Relaxed structures from a DFT study of interstitial O near the interface of amorphous Al2O3 on amorphous InGaZnO4

They can include metastable forms and reference structures, such as a clean host or a free molecule. Learned potentials proposed many of the starting structures, and made any amorphous part.

A periodic cell (Al52Ga20In20O159Zn20), relaxed in r2SCAN:
271
Lattice="11 0 0 0 11 0 0 0 25.6374" pbc="T T T"
Ga 8.322 3.762 0.336
O 7.604 9.493 0.25
O 0.313 9.931 0.259
In 2.597 3.949 0.502
Zn 6.97 0.268 0.693
Zn 3.598 0.536 0.691
O 5.737 7.196 0.694
Ga 5.717 5.305 1.099
O 8.997 5.329 1.13
In 3.604 7.513 1.096
In 9.441 9.103 1.083
O 5.881 3.231 1.196
In 10.975 6.15 1.194
O 1.417 7.725 1.158
O 3.861 5.386 1.334
O 3.12 2.205 1.646
O 9.089 2.658 1.634
O 3.371 9.806 1.599
Zn 10.988 2.898 1.653
O 0.427 0.98 1.773
Zn 1.494 9.65 1.861
O 0.947 4.461 2.194
O 5.834 0.283 2.352
O 8.818 10.598 2.512
Ga 5.805 2.111 2.589
O 9.657 7.548 2.56
O 6.403 5.55 2.895
Zn 8.461 5.811 2.985
Ga 10.39 0.314 3.129
O 4.314 7.691 3.113
Ga 2.854 2.017 3.435
Zn 8.848 2.856 3.533
O 0.415 9.725 3.509
In 4.299 9.871 3.49
O 1.052 6.695 3.724
O 7.154 2.067 3.858
O 4.601 2.672 3.911
Zn 4.982 4.69 3.987
Ga 1.33 4.846 3.986
Ga 10.754 7.978 3.992
O 2.931 0.35 4.144
In 7.409 10.918 4.183
O 9.333 4.529 4.286
Zn 2.877 7.104 4.28
In 6.05 7.324 4.316
O 1.637 2.97 4.381
O 10.082 1.448 4.546
O 6.042 9.395 4.484
O 3.191 5.167 4.576
O 7.935 6.883 5.031
Zn 1.623 10.211 5.028
O 2.951 8.826 5.129
Ga 5.707 2.402 5.53
O 6.146 4.215 5.553
O 8.756 10.053 5.567
Zn 0.091 2.891 5.668
O 10.67 8.096 5.795
O 0.813 4.842 5.893
O 6.643 0.918 6.021
In 8.235 4.957 5.981
O 5.039 6.796 6.118
In 2.763 3.998 6.371
In 9.728 0.511 6.624
O 4.119 2.296 6.603
Zn 0.254 6.462 6.729
In 8.676 8.209 6.653
O 0.8 10.736 6.705
In 3.864 8.263 6.936
Zn 2.716 0.888 7.109
O 9.681 2.604 7.092
O 1.464 2.489 7.211
O 4.103 10.372 7.315
Zn 5.596 5.368 7.381
O 9.383 6.214 7.39
O 1.746 7.583 7.569
Ga 0.76 9.184 7.747
In 6.341 10.794 7.706
O 7.365 4.389 7.821
O 6.972 8.764 7.774
O 3.931 4.489 8.04
O 8.425 0.377 8.334
O 10.07 8.878 8.436
In 7.987 2.517 8.565
Ga 4.359 2.698 8.575
O 5.989 1.844 8.703
In 0.169 3.05 8.782
Zn 8.459 5.488 9.027
O 4.132 8.271 9.055
O 3.28 1.137 9.16
O 1.854 9.729 9.219
Ga 3.805 10.149 9.218
O 5.85 6.1 9.269
Zn 2.165 7.572 9.547
O 10.877 1.152 9.604
O 9.379 3.804 9.688
In 6.27 8.146 9.655
O 5.639 10.349 9.757
Zn 1.577 0.486 9.999
Ga 9.916 7.863 9.994
O 1.576 3.891 10.069
O 8.245 7.043 10.187
In 9.289 0.089 10.34
Ga 4.584 5.316 10.317
O 0.402 6.865 10.343
O 4.434 3.449 10.393
Zn 5.963 1.106 10.622
O 7.859 1.612 10.671
O 3.106 6.442 10.817
Ga 2.809 3.024 11.205
O 9.731 9.274 11.22
In 1.123 5.314 11.624
O 3.114 9.413 11.586
O 2.134 1.353 11.706
In 9.088 2.953 11.707
Zn 7.375 6.293 11.946
Ga 4.2 7.618 11.916
O 5.838 8.499 11.886
O 5.338 5.938 12.002
O 5.008 1.311 12.295
O 10.996 3.347 12.361
O 8.164 4.636 12.448
Zn 3.551 0.103 12.53
O 9.893 0.881 12.472
O 2.763 4.217 12.593
Ga 0.637 1.405 12.877
Ga 9.702 8.692 12.99
Ga 1.984 8.975 12.994
O 8.149 7.715 13.137
O 0.442 8.051 13.28
Zn 4.338 4.901 13.401
O 3.247 7.622 13.485
O 0.393 5.521 13.584
Ga 6.601 8.599 13.632
Ga 5.858 2.144 13.653
O 7.714 2.23 13.654
O 1.509 10.692 13.67
O 5.893 3.924 14.042
Al 7.794 4.127 14.098
Al 0.074 3.879 14.17
O 6.752 10.383 14.176
In 8.667 0.57 14.399
O 0.922 2.303 14.413
O 9.646 9.787 14.403
O 4.083 10.17 14.365
Al 0.533 6.872 14.668
O 9.42 3.74 14.888
O 7.478 5.64 15.042
O 5.657 7.823 15.121
O 3.145 9.433 15.243
O 4.187 5.748 15.297
Al 3.701 7.539 15.29
Al 5.481 10.757 15.345
O 5.362 1.504 15.352
Al 1.719 10.621 15.455
O 2.01 6.799 15.587
O 10.193 7.245 15.675
O 3.132 3.417 15.816
O 0.765 4.292 15.935
Al 5.871 5.647 15.851
Al 2.488 5.069 16.041
Al 8.647 6.527 16.108
Al 1.432 2.513 16.158
Al 9.641 9.314 16.16
O 2.326 0.986 16.302
O 8.158 8.266 16.317
O 0.459 9.765 16.335
Al 4.625 2.762 16.44
O 8.602 10.91 16.435
O 10.73 1.934 16.724
Al 9.777 3.449 16.694
O 5.798 4.082 16.8
O 5.485 9.833 16.807
Al 6.505 8.311 16.867
O 8.091 2.641 17.184
O 8.87 5.064 17.186
O 6.58 6.493 17.307
O 3.916 7.719 17.252
Al 7.329 4.142 17.669
Al 8.084 0.97 17.755
O 2.517 5.271 17.808
O 4.378 1.9 17.927
Al 4.206 9.324 17.924
O 2.782 10.213 17.858
Al 1.026 9.661 18.049
O 1.686 2.653 18.115
Al 2.693 1.062 18.202
Al 2.728 6.92 18.336
O 10.361 3.578 18.532
O 1.374 8.003 18.51
O 10.205 9.175 18.545
O 6.597 0.501 18.625
Al 10.946 1.838 18.627
Al 1.192 4.347 18.674
O 6.731 8.546 18.672
O 0.911 0.256 18.864
O 9.378 0.908 18.937
O 0.15 5.804 18.881
Al 7.186 6.817 19.064
Al 9.488 5.092 19.189
O 8.94 6.866 19.221
Al 10.706 7.5 19.228
O 7.469 4.738 19.315
Al 5.22 1.509 19.464
O 4.604 9.361 19.69
Al 9.544 10.348 19.712
Al 6.451 9.983 19.788
O 3.425 0.945 19.933
O 3.473 6.784 19.939
O 5.977 6.416 20.32
O 1.904 4.311 20.372
O 0.517 1.964 20.47
O 6.036 2.824 20.459
O 8.053 10.113 20.531
Al 1.012 0.248 20.751
Al 6.191 4.655 20.787
Al 4.886 7.791 20.77
O 5.662 0.368 20.876
O 9.775 4.79 20.935
O 2.117 9.806 20.89
O 0.126 7.532 20.971
Al 3.806 10.517 20.964
Al 2.979 5.535 21.081
O 10.501 10.393 21.137
Al 1.34 3.051 21.5
O 6.237 8.773 21.517
O 4.411 4.619 21.644
Al 6.649 1.688 21.832
Al 0.065 5.846 21.796
Al 1.685 8.217 21.782
O 3.641 8.234 22.034
O 1.829 6.326 22.166
Al 7.629 9.619 22.166
O 8.313 2.373 22.27
O 7.223 4.886 22.309
Al 8.919 4.231 22.396
O 2.725 2.507 22.534
O 1.041 0.506 22.576
O 0.424 4.002 22.643
O 3.922 10.973 22.771
Al 4.188 3.411 22.928
Al 10.651 10.272 22.915
O 7.03 0.121 23.027
O 9.097 9.105 23.039
O 5.655 2.436 23.135
O 9.817 5.98 23.1
Al 2.518 0.893 23.331
O 0.797 8.875 23.301
O 5.059 6.447 23.648
Al 6.617 5.773 23.73
Al 4.177 7.917 23.66
Al 9.308 7.488 23.798
Al 5.396 10.839 23.76
Al 8.745 1.753 23.892
O 10.035 0.561 24.223
O 9.341 3.574 24.237
O 7.612 7.178 24.23
Al 0.127 3.962 24.347
O 5.386 9.138 24.285
O 4.099 3.501 24.7
O 2.858 8.053 24.791
O 2.19 0.56 24.991
Al 5.75 2.667 25.033
Al 1.076 8.403 25.035
O 6.724 4.617 25.118
O 5.234 0.831 25.238
O 7.535 1.97 25.196
O 1.025 5.172 25.234
Al 6.586 8.233 25.234
O 10.297 7.678 25.264
O 0.62 2.602 25.368
Al 0.482 0.764 25.527

A periodic cell (Al52Ga20In20O159Zn20, charge -2), relaxed in r2SCAN:
271
Lattice="11 0 0 0 11 0 0 0 25.6374" pbc="T T T"
Ga 8.311 3.757 0.332
O 7.597 9.481 0.259
O 0.316 9.927 0.262
In 2.589 3.946 0.487
Zn 6.937 0.252 0.668
Zn 3.607 0.534 0.705
O 5.744 7.186 0.7
Ga 5.711 5.296 1.097
O 8.985 5.327 1.124
In 3.607 7.511 1.086
O 1.415 7.718 1.148
In 9.441 9.103 1.087
O 5.875 3.228 1.192
In 10.965 6.149 1.195
O 3.854 5.386 1.31
O 3.113 2.212 1.636
O 9.09 2.656 1.62
O 3.383 9.787 1.582
Zn 10.988 2.891 1.651
O 0.43 0.978 1.77
Zn 1.51 9.642 1.856
O 0.938 4.459 2.187
O 5.802 0.283 2.309
O 8.849 10.578 2.53
Ga 5.832 2.1 2.585
O 9.672 7.537 2.556
O 6.41 5.535 2.888
Zn 8.464 5.803 2.99
Ga 10.421 0.3 3.143
O 4.334 7.685 3.098
Ga 2.872 2.015 3.428
Zn 8.876 2.838 3.532
O 0.444 9.713 3.504
In 4.333 9.864 3.471
O 1.094 6.702 3.694
O 7.193 2.029 3.825
O 4.623 2.656 3.902
Zn 5.016 4.673 4.008
Ga 1.346 4.853 3.97
Ga 10.782 7.963 3.983
O 2.937 0.33 4.088
In 7.465 10.911 4.212
O 9.348 4.521 4.269
Zn 2.917 7.098 4.293
In 6.07 7.316 4.311
O 1.653 2.97 4.368
O 6.1 9.383 4.418
O 10.107 1.445 4.541
O 3.212 5.157 4.54
O 7.956 6.871 5.023
Zn 1.665 10.189 5.025
O 3.004 8.821 5.129
Ga 5.691 2.378 5.55
O 6.185 4.175 5.545
O 8.808 10.071 5.605
Zn 0.093 2.901 5.663
O 10.697 8.083 5.775
O 0.825 4.861 5.861
O 6.612 0.877 5.984
In 8.277 4.948 5.985
O 5.046 6.793 6.097
In 2.763 3.983 6.333
O 4.096 2.267 6.575
In 9.791 0.51 6.7
In 8.715 8.209 6.667
O 0.855 10.729 6.696
Zn 0.309 6.479 6.756
In 3.882 8.252 6.968
Zn 2.707 0.882 7.138
O 9.676 2.62 7.061
O 1.454 2.501 7.188
O 4.125 10.37 7.311
Zn 5.62 5.386 7.392
O 9.429 6.213 7.37
O 1.784 7.601 7.591
In 6.371 10.801 7.714
O 7.398 4.429 7.82
O 6.993 8.764 7.77
Ga 0.805 9.197 7.775
O 3.945 4.494 7.945
O 8.428 0.388 8.34
O 10.104 8.877 8.413
O 6.013 1.896 8.627
In 8.028 2.548 8.556
Ga 4.357 2.731 8.558
In 0.225 3.062 8.812
Zn 8.519 5.508 9.027
O 3.293 1.154 9.143
O 4.176 8.306 9.067
O 5.851 6.121 9.245
O 1.889 9.756 9.229
Ga 3.843 10.177 9.219
O 10.914 1.081 9.424
O 9.432 3.825 9.661
Zn 2.179 7.677 9.669
In 6.305 8.153 9.676
O 5.67 10.411 9.76
Ga 9.952 7.89 10.008
Zn 1.591 0.498 10.051
O 1.64 3.87 10.078
O 8.281 7.064 10.16
O 4.436 3.502 10.325
O 0.416 6.854 10.313
In 9.349 0.14 10.381
Ga 4.625 5.353 10.361
Zn 6.032 1.21 10.555
O 7.92 1.679 10.628
O 3.135 6.449 10.817
O 9.788 9.305 11.211
Ga 2.872 3.017 11.252
In 1.166 5.33 11.648
O 3.121 9.325 11.599
O 2.165 1.332 11.72
In 9.136 2.997 11.725
O 5.908 8.48 11.849
Ga 4.205 7.674 11.924
O 5.396 5.952 11.994
Zn 7.419 6.343 11.967
O 5.023 1.57 12.126
Zn 3.8 0.097 12.259
O 0.017 3.478 12.32
O 9.945 0.961 12.411
O 8.152 4.653 12.433
O 2.822 4.242 12.597
Ga 0.715 1.271 12.99
Ga 9.879 8.703 12.998
O 8.251 7.759 13.106
O 0.625 8.143 13.298
Zn 4.323 5.061 13.449
Ga 2.372 9.144 13.416
O 3.378 7.452 13.528
Ga 5.805 2.216 13.625
O 7.679 2.25 13.617
O 0.414 5.566 13.608
Ga 6.663 8.595 13.62
O 1.354 10.731 13.819
O 4.106 10.296 13.914
Al 0.058 3.92 14.137
O 5.886 3.986 14.051
Al 7.78 4.144 14.086
O 6.768 10.364 14.175
In 8.569 0.578 14.39
O 0.918 2.38 14.391
O 9.62 9.844 14.36
Al 0.593 6.954 14.64
O 9.409 3.748 14.858
O 7.506 5.649 15.048
O 5.734 7.763 15.115
Al 5.263 10.71 15.108
O 5.31 1.496 15.284
O 4.171 5.721 15.391
Al 3.545 7.491 15.375
O 2.569 9.014 15.357
O 1.949 6.597 15.649
O 10.197 7.303 15.597
Al 1.651 10.484 15.575
O 3.089 3.353 15.847
Al 5.875 5.685 15.834
O 0.68 4.218 16.035
Al 2.449 4.974 16.111
Al 8.689 6.546 16.074
Al 9.581 9.362 16.091
Al 1.385 2.446 16.152
O 2.264 0.92 16.342
O 8.168 8.268 16.347
Al 4.626 2.741 16.418
O 8.54 10.916 16.42
O 0.267 9.856 16.493
O 10.691 1.9 16.738
Al 9.837 3.483 16.667
O 5.36 9.834 16.668
O 5.799 4.073 16.783
Al 6.472 8.342 16.783
O 8.102 2.664 17.158
O 8.901 5.093 17.184
O 6.577 6.496 17.313
O 3.906 7.673 17.301
Al 7.34 4.167 17.624
Al 8.061 0.994 17.722
O 4.347 1.895 17.918
O 2.496 5.218 17.877
Al 4.158 9.317 17.869
O 2.716 10.184 17.926
Al 0.944 9.634 18.131
Al 2.657 1.042 18.203
O 1.645 2.613 18.154
Al 2.692 6.89 18.348
O 1.334 7.963 18.54
O 6.565 0.519 18.6
Al 10.906 1.819 18.627
O 10.339 3.564 18.556
O 6.694 8.595 18.611
Al 1.151 4.312 18.701
O 10.199 9.147 18.736
O 0.853 0.244 18.933
O 9.322 0.909 18.95
O 0.123 5.78 18.962
Al 7.164 6.871 19.016
Al 9.449 5.071 19.208
O 7.473 4.689 19.304
O 8.903 6.85 19.268
Al 10.672 7.478 19.294
Al 5.186 1.516 19.449
O 4.589 9.361 19.676
Al 6.42 10.022 19.721
Al 9.501 10.371 19.761
O 3.406 0.943 19.94
O 3.448 6.779 19.959
O 5.968 6.42 20.276
O 1.893 4.292 20.399
O 0.47 1.967 20.518
O 6.003 2.822 20.463
O 7.992 10.089 20.531
Al 6.196 4.659 20.742
Al 0.956 0.253 20.789
Al 4.864 7.787 20.752
O 5.65 0.364 20.865
O 2.066 9.805 20.916
Al 3.768 10.499 20.944
O 9.749 4.766 20.965
O 0.093 7.512 21.038
Al 2.963 5.524 21.087
O 10.42 10.454 21.21
Al 1.334 3.039 21.517
O 4.406 4.625 21.647
O 6.196 8.721 21.578
Al 6.624 1.68 21.814
Al 0.056 5.813 21.815
Al 1.662 8.201 21.798
O 3.615 8.238 22.03
O 1.823 6.312 22.187
Al 7.591 9.591 22.162
O 8.285 2.361 22.274
O 7.198 4.885 22.299
Al 8.881 4.212 22.401
O 2.724 2.49 22.542
O 1.024 0.496 22.623
O 0.439 4.003 22.662
O 3.908 10.955 22.763
Al 4.185 3.405 22.914
O 7.018 0.109 23.028
Al 10.62 10.265 22.955
O 5.645 2.425 23.131
O 9.809 5.952 23.135
O 9.062 9.089 23.056
Al 2.517 0.88 23.34
O 0.773 8.869 23.319
Al 4.17 7.924 23.647
Al 6.597 5.768 23.72
O 5.041 6.447 23.67
Al 5.382 10.829 23.745
Al 9.297 7.473 23.801
Al 8.717 1.731 23.89
O 9.324 3.552 24.235
O 7.601 7.16 24.234
O 10.008 0.549 24.254
O 5.373 9.137 24.304
Al 0.105 3.964 24.351
O 4.094 3.503 24.689
O 2.853 8.053 24.784
O 2.195 0.561 25.006
Al 5.738 2.664 25.024
Al 1.071 8.396 25.039
O 6.714 4.605 25.105
O 5.217 0.83 25.218
O 7.516 1.958 25.197
O 1.01 5.171 25.237
Al 6.58 8.222 25.233
O 10.283 7.676 25.272
O 0.613 2.601 25.363
Al 0.482 0.763 25.53

A periodic cell (Al52Ga20In20O159Zn20, charge +1, net moment 1 μB), relaxed in r2SCAN:
271
Lattice="11 0 0 0 11 0 0 0 25.6374" pbc="T T T"
Ga 8.295 3.761 0.32
O 7.603 9.494 0.265
O 0.293 9.926 0.28
In 2.591 3.962 0.501
Zn 6.911 0.263 0.62
Zn 3.603 0.532 0.677
O 5.721 7.196 0.679
Ga 5.711 5.31 1.102
O 8.979 5.345 1.082
In 3.589 7.515 1.109
In 9.43 9.093 1.127
O 5.907 3.251 1.194
In 10.96 6.148 1.173
O 1.402 7.718 1.165
O 3.856 5.391 1.355
O 3.114 2.216 1.607
O 9.066 2.667 1.614
O 3.379 9.776 1.555
Zn 10.971 2.889 1.655
O 0.439 0.977 1.769
Zn 1.51 9.648 1.861
O 5.726 0.32 2.203
O 0.914 4.468 2.206
Ga 5.834 2.099 2.571
O 9.704 7.527 2.603
O 8.87 10.524 2.631
O 6.411 5.579 2.903
Zn 8.47 5.798 2.935
Ga 10.446 0.304 3.148
O 4.337 7.731 3.133
Ga 2.897 2.009 3.394
In 4.436 9.913 3.386
Zn 8.843 2.831 3.521
O 0.489 9.723 3.552
O 1.124 6.705 3.796
O 7.149 1.996 3.878
O 4.628 2.683 3.885
Zn 4.997 4.697 3.996
Ga 1.349 4.838 3.978
Ga 10.829 7.982 4.021
O 3.024 0.328 4.064
O 9.272 4.539 4.245
In 6.097 7.362 4.298
O 1.697 2.944 4.372
Zn 2.942 7.133 4.363
O 6.184 9.436 4.391
In 7.613 10.936 4.389
O 10.059 1.483 4.477
O 3.205 5.171 4.594
Zn 1.757 10.237 5.008
O 7.966 6.938 5.078
O 3.054 8.84 5.244
Ga 5.73 2.351 5.491
Zn 0.081 2.735 5.626
O 6.149 4.178 5.561
O 8.909 10.108 5.816
O 0.759 4.732 5.851
In 8.225 4.984 5.946
O 10.776 8.088 5.86
O 6.619 0.873 6.087
O 5.121 6.812 6.121
In 2.742 3.912 6.298
O 4.112 2.219 6.562
Zn 0.264 6.346 6.687
In 8.697 8.202 6.697
O 0.977 10.646 6.755
In 3.978 8.258 7.013
In 9.906 0.336 7.141
O 9.697 2.464 7.136
Zn 2.713 0.819 7.222
O 1.456 2.417 7.175
Zn 5.619 5.335 7.342
O 9.409 6.226 7.387
O 1.846 7.4 7.545
Ga 0.827 8.961 7.553
O 4.127 10.355 7.567
O 7.426 4.397 7.799
O 6.943 8.768 7.81
In 6.3 10.803 7.827
O 3.926 4.48 7.958
Ga 4.387 2.719 8.438
O 10.155 8.906 8.402
O 8.291 0.316 8.543
In 8.018 2.527 8.534
O 6.006 1.871 8.648
In 0.189 2.974 8.754
Zn 8.538 5.486 9.016
O 3.22 1.307 9.239
O 4.217 8.158 9.163
O 1.918 9.515 9.222
O 10.77 0.93 9.274
O 5.901 5.999 9.263
Zn 2.176 7.412 9.505
Ga 3.802 9.995 9.459
O 9.45 3.81 9.662
In 6.329 8.035 9.65
Zn 1.321 0.106 9.982
O 1.632 3.776 10.029
Ga 9.965 7.957 10
O 5.576 10.396 10.011
O 8.303 7.083 10.181
O 4.481 3.368 10.341
Ga 4.619 5.214 10.296
O 0.378 6.844 10.281
In 9.211 0.213 10.52
Zn 5.902 1.463 10.569
O 7.844 1.787 10.704
Ga 2.801 2.503 10.741
O 3.079 6.269 10.796
O 9.794 9.364 11.246
O 1.828 1.114 11.473
In 1.078 5.254 11.479
In 9.085 3.065 11.736
O 3.4 9.347 11.697
Ga 4.188 7.492 11.886
O 5.37 5.901 11.952
Zn 7.504 6.397 11.954
O 5.923 8.395 11.975
Zn 5.158 10.284 12.21
O 5.136 1.198 12.277
O 10.927 3.655 12.279
O 9.986 1.012 12.522
O 8.079 4.692 12.468
O 3.201 3.066 12.649
O 2.866 4.345 12.782
Ga 0.813 1.197 12.966
Ga 9.833 8.913 13.056
O 8.312 7.793 13.207
O 0.59 8.271 13.327
Ga 2.331 9.159 13.267
Zn 4.533 5.121 13.537
O 3.326 7.399 13.482
O 0.669 5.592 13.557
Ga 5.883 2.056 13.677
O 7.769 2.232 13.755
Ga 6.699 8.457 13.806
O 1.492 10.743 13.878
O 5.871 3.851 14.026
O 6.287 10.22 14.04
Al 0.057 4.014 14.084
Al 7.712 4.119 14.101
O 0.914 2.45 14.266
O 9.536 9.973 14.524
Al 0.686 6.982 14.557
In 9.246 1.083 14.765
O 9.412 3.877 14.831
O 7.43 5.636 15.071
O 3.126 9.281 15.058
Al 3.657 7.568 15.334
O 5.755 7.665 15.258
O 5.325 1.485 15.383
O 4.157 5.757 15.386
O 10.223 7.249 15.496
Al 1.942 10.458 15.631
O 1.987 6.799 15.681
Al 6.171 10.953 15.653
O 3.071 3.432 15.789
Al 5.836 5.785 15.942
Al 1.394 2.527 16.031
O 0.675 4.281 15.965
Al 8.681 6.507 16.023
Al 9.864 8.992 15.985
Al 2.448 5.078 16.065
O 7.822 0.31 16.212
O 2.24 1.021 16.283
O 8.24 8.268 16.346
O 10.5 1.9 16.392
Al 4.598 2.806 16.409
O 0.47 9.68 16.367
Al 9.787 3.583 16.657
O 5.746 4.155 16.812
O 5.538 9.782 16.8
Al 6.578 8.294 16.966
O 8.067 2.819 17.217
O 8.924 5.171 17.185
O 3.939 7.701 17.283
O 6.65 6.472 17.422
Al 7.293 4.329 17.655
O 2.73 10.191 17.677
Al 7.903 1.161 17.771
O 2.502 5.242 17.831
O 4.285 1.978 17.92
Al 4.192 9.341 17.857
O 1.52 2.615 18.025
Al 2.629 1.084 18.132
Al 0.983 9.611 18.092
Al 2.739 6.899 18.346
O 10.312 3.536 18.478
O 6.484 0.572 18.642
O 1.382 7.97 18.555
O 10.214 9.128 18.607
O 9.335 0.841 18.749
Al 10.893 1.824 18.683
Al 1.167 4.329 18.665
O 6.806 8.575 18.732
O 0.885 0.246 18.829
O 0.126 5.769 18.894
Al 9.468 5.076 19.238
Al 7.229 6.848 19.176
O 7.497 4.765 19.348
Al 10.714 7.468 19.298
O 8.964 6.863 19.35
Al 5.117 1.556 19.468
O 4.564 9.369 19.634
Al 9.486 10.336 19.679
Al 6.391 10.019 19.814
O 3.336 0.919 19.875
O 3.475 6.76 19.947
O 6.002 2.838 20.444
O 1.901 4.263 20.35
O 5.97 6.428 20.358
O 0.464 1.956 20.455
O 7.999 10.243 20.537
Al 0.991 0.23 20.73
Al 6.169 4.657 20.8
Al 4.855 7.794 20.763
O 5.564 0.394 20.876
O 2.077 9.781 20.85
Al 3.762 10.51 20.943
O 9.8 4.728 20.959
O 0.131 7.5 21.022
Al 2.966 5.503 21.071
O 10.456 10.414 21.103
Al 1.321 3.025 21.5
O 6.213 8.819 21.464
O 4.397 4.607 21.635
Al 6.612 1.694 21.82
Al 0.075 5.81 21.844
Al 1.68 8.201 21.798
O 3.625 8.259 22.027
O 1.845 6.301 22.174
Al 7.608 9.645 22.154
O 8.285 2.364 22.252
O 7.21 4.889 22.306
Al 8.888 4.217 22.404
O 1.023 0.51 22.539
O 2.72 2.486 22.514
O 0.463 4.003 22.66
O 3.873 10.949 22.751
Al 4.164 3.414 22.927
Al 10.626 10.274 22.891
O 6.989 0.128 23.009
O 9.075 9.101 23.004
O 5.638 2.46 23.117
O 9.8 5.97 23.11
Al 2.491 0.882 23.325
O 0.783 8.89 23.299
O 5.042 6.454 23.609
Al 6.599 5.783 23.722
Al 4.155 7.918 23.659
Al 5.354 10.835 23.726
Al 9.292 7.491 23.791
Al 8.729 1.745 23.875
O 10.021 0.55 24.2
O 9.329 3.56 24.212
O 7.593 7.19 24.215
O 5.375 9.139 24.271
Al 0.114 3.945 24.352
O 4.084 3.521 24.694
O 2.834 8.04 24.786
O 2.167 0.543 24.982
Al 5.736 2.683 25.014
Al 1.057 8.413 25.041
O 6.705 4.622 25.098
O 5.197 0.853 25.175
O 7.514 1.967 25.171
O 1.013 5.159 25.235
Al 6.577 8.242 25.232
O 10.277 7.688 25.262
O 0.591 2.586 25.368
Al 0.468 0.753 25.531
